Relaxed structures: Fm-3m HfN(100) on Pm-3m Sr3SnO(100)

5 cells of HfN(100) on 2 of Sr3SnO(100), with [031] along [011]; the film is strained by +1.7% and +1.7% in the plane and −0.3% along its normal. The learned potential PET-MAD placed the film on the substrate, for up to three pairs of terminations. DFT then relaxed up to 6 Å on each side of the interface, with the rest of the substrate held and the rest of the film rigid, and the same atoms of each slab alone.

The interface (30 Hf, 30 N, 6 O, 6 Sn and 18 Sr atoms), relaxed in r2SCAN+rVV10:
90
Lattice="5.1311 5.1311 0 -5.1311 5.1311 0 0 0 40.32" pbc="T T F"
Sr -0.008 2.56 6.625
Sr -2.573 5.125 6.616
Sr 2.558 5.125 6.616
Sr -0.008 7.691 6.625
O -2.569 7.69 6.791
O 2.562 7.69 6.791
Sn -0.002 5.131 9.118
Sn 5.129 5.131 9.118
Sr 2.563 2.562 9.222
Sr 2.563 7.693 9.222
O -2.566 2.566 11.797
Sr 0 2.566 11.797
O 2.566 2.566 11.797
Sr -2.566 5.131 11.797
Sr 2.566 5.131 11.797
Sr 0 7.697 11.797
Sn 0 0 14.363
Sr -2.566 2.566 14.363
Sr 2.566 2.566 14.363
Sn 0 5.131 14.363
O -2.566 2.567 16.931
O 2.567 2.568 16.925
Sr -0.011 2.731 16.937
Sr -2.728 5.122 16.932
Sr 2.729 5.144 16.932
Sr 0.012 7.536 16.927
Sn 0.001 0.006 19.424
Sn -0.002 5.133 19.424
Sr -2.554 7.7 19.379
Sr 2.556 7.699 19.53
Hf -0.488 3.631 22.343
Hf -3.65 4.668 22.339
Hf 3.606 5.6 22.344
Hf 0.445 6.638 22.34
N 2.544 7.7 22.27
N 0.519 1.606 22.476
N 1.581 4.591 22.476
N -1.626 5.677 22.472
N -0.567 8.661 22.472
Hf 2.541 2.568 22.621
N -3.608 4.628 24.549
N 3.562 5.64 24.55
N 0.483 6.68 24.549
N -0.528 3.588 24.55
Hf 2.543 7.7 24.602
Hf 0.446 1.543 24.682
N 2.542 2.569 24.663
Hf 1.517 4.665 24.682
Hf -1.564 5.603 24.681
Hf -0.492 8.724 24.68
N 0.496 1.548 26.936
Hf 2.543 2.568 26.896
Hf -0.554 3.608 26.854
Hf -3.628 4.603 26.854
N 1.522 4.615 26.935
N -1.568 5.653 26.935
Hf 3.582 5.665 26.854
Hf 0.508 6.661 26.854
N 2.543 7.7 26.91
N -0.542 8.72 26.935
Hf 0.49 1.544 29.131
N 2.543 2.57 29.131
N -0.536 3.596 29.131
N -3.615 4.622 29.131
Hf 1.516 4.622 29.131
Hf -1.562 5.648 29.131
N 3.569 5.648 29.131
N 0.49 6.675 29.131
Hf 2.542 7.701 29.131
Hf -0.536 8.727 29.131
N 0.493 1.542 31.398
Hf 2.544 2.569 31.372
Hf -0.535 3.595 31.372
Hf -3.614 4.622 31.372
N 1.519 4.621 31.398
N -1.56 5.647 31.398
Hf 3.57 5.648 31.372
Hf 0.491 6.674 31.372
N 2.545 7.699 31.398
N -0.534 8.726 31.398
Hf 0.493 1.543 33.519
Hf 1.519 4.621 33.519
Hf -1.559 5.648 33.519
Hf 2.545 7.7 33.519
Hf -0.533 8.726 33.519
N 2.546 2.568 33.704
N -0.532 3.594 33.704
N -3.611 4.62 33.704
N 3.573 5.647 33.704
N 0.494 6.673 33.704

The strained slab of Fm-3m HfN(100) alone (30 Hf and 30 N atoms), relaxed in r2SCAN+rVV10:
60
Lattice="5.1311 5.1311 0 -5.1311 5.1311 0 0 0 25.6" pbc="T T F"
N 0.492 1.543 7.152
N 1.518 4.622 7.152
N -1.56 5.648 7.152
N 2.544 7.7 7.152
N -0.534 8.726 7.152
Hf 2.545 2.569 7.296
Hf -0.534 3.595 7.296
Hf -3.613 4.622 7.296
Hf 3.571 5.648 7.296
Hf 0.492 6.674 7.296
N 2.544 2.57 9.38
N -0.534 3.596 9.38
N -3.613 4.622 9.38
N 3.571 5.649 9.38
N 0.492 6.675 9.38
Hf 0.492 1.544 9.487
Hf 1.518 4.622 9.487
Hf -1.561 5.649 9.487
Hf 2.544 7.701 9.487
Hf -0.534 8.727 9.487
Hf 2.544 2.571 11.645
Hf -0.534 3.597 11.645
Hf -3.613 4.623 11.645
Hf 3.571 5.65 11.645
Hf 0.492 6.676 11.645
N 0.492 1.545 11.733
N 1.518 4.623 11.733
N -1.561 5.65 11.733
N 2.544 7.702 11.733
N -0.534 8.728 11.733
Hf 0.492 1.545 13.917
N 2.544 2.571 13.917
N -0.534 3.598 13.917
N -3.613 4.624 13.917
Hf 1.518 4.624 13.917
Hf -1.56 5.65 13.917
N 3.571 5.65 13.917
N 0.492 6.676 13.917
Hf 2.545 7.702 13.917
Hf -0.534 8.729 13.917
N 0.495 1.544 16.184
Hf 2.546 2.571 16.158
Hf -0.533 3.597 16.158
Hf -3.612 4.623 16.158
N 1.521 4.622 16.184
N -1.558 5.649 16.184
Hf 3.572 5.65 16.158
Hf 0.493 6.676 16.158
N 2.547 7.701 16.184
N -0.532 8.727 16.184
Hf 0.495 1.544 18.306
Hf 1.521 4.623 18.306
Hf -1.557 5.649 18.306
Hf 2.547 7.702 18.306
Hf -0.531 8.728 18.306
N 2.548 2.57 18.49
N -0.53 3.596 18.49
N -3.609 4.622 18.49
N 3.575 5.648 18.49
N 0.496 6.675 18.49

The interface (30 Hf, 30 N, 6 O, 6 Sn and 18 Sr atoms), relaxed in r2SCAN+rVV10:
90
Lattice="5.1311 5.1311 0 -5.1311 5.1311 0 0 0 40.96" pbc="T T F"
Sr 2.561 2.565 6.798
Sr 2.561 7.697 6.798
Sn -0.005 5.132 7.157
Sn 5.126 5.132 7.157
Sr -0.003 2.568 9.542
O 2.562 2.564 9.505
Sr -2.568 5.132 9.539
Sr 2.563 5.132 9.539
Sr -0.003 7.699 9.542
O 2.562 7.695 9.505
Sn 0 0 12.14
Sr -2.566 2.566 12.14
Sr 2.566 2.566 12.14
Sn 0 5.131 12.14
O -2.566 2.566 14.705
Sr 0 2.566 14.705
O 2.566 2.566 14.705
Sr -2.566 5.131 14.705
Sr 2.566 5.131 14.705
Sr 0 7.697 14.705
Sn 0 5.129 17.224
Sr -2.566 7.693 17.247
Sn 0 10.258 17.224
Sr 2.566 7.694 17.263
O 2.566 7.689 19.624
Sr -0.082 2.018 19.969
Sr -2.028 5.041 19.97
Sr 2.029 5.205 19.969
Sr 0.082 8.224 19.969
O -2.567 7.683 20.535
Hf -2.566 7.681 22.57
N 0.513 1.585 22.871
N 1.6 4.602 22.871
N -1.6 5.628 22.87
N 2.566 7.68 22.89
N -0.512 8.646 22.871
Hf -0.514 3.611 22.968
Hf -3.627 4.601 22.968
Hf 3.628 5.629 22.967
Hf 0.514 6.618 22.967
Hf 0.529 1.556 25.136
N -0.513 3.59 25.09
N -3.606 4.601 25.09
Hf 1.573 4.585 25.136
Hf -1.573 5.644 25.136
N 3.607 5.627 25.09
N 0.513 6.639 25.09
N -2.565 7.68 25.061
Hf -0.529 8.672 25.136
Hf 2.565 7.679 25.169
Hf -0.508 3.573 27.348
Hf -3.59 4.606 27.348
Hf 3.59 5.622 27.348
Hf 0.508 6.655 27.348
N 0.522 1.517 27.408
N 1.534 4.592 27.408
N -1.534 5.636 27.408
Hf -2.565 7.68 27.366
N 2.566 7.68 27.428
N -0.522 8.711 27.408
Hf 0.513 1.523 29.62
N -0.513 3.575 29.62
N -3.591 4.601 29.62
Hf 1.54 4.601 29.62
Hf -1.539 5.628 29.62
N 3.592 5.628 29.62
N 0.513 6.654 29.62
N -2.565 7.68 29.62
Hf 2.566 7.68 29.62
Hf -0.513 8.706 29.62
N 0.516 1.521 31.887
Hf -0.512 3.575 31.861
Hf -3.59 4.601 31.861
N 1.542 4.6 31.887
N -1.536 5.626 31.887
Hf 3.593 5.627 31.861
Hf 0.514 6.654 31.861
Hf -2.564 7.68 31.861
N 2.568 7.679 31.887
N -0.51 8.705 31.887
Hf 0.516 1.522 34.008
Hf 1.542 4.601 34.008
Hf -1.536 5.627 34.008
Hf 2.569 7.679 34.008
Hf -0.51 8.706 34.008
N -0.509 3.574 34.193
N -3.588 4.6 34.193
N 3.596 5.626 34.193
N 0.517 6.652 34.193
N -2.561 7.678 34.193
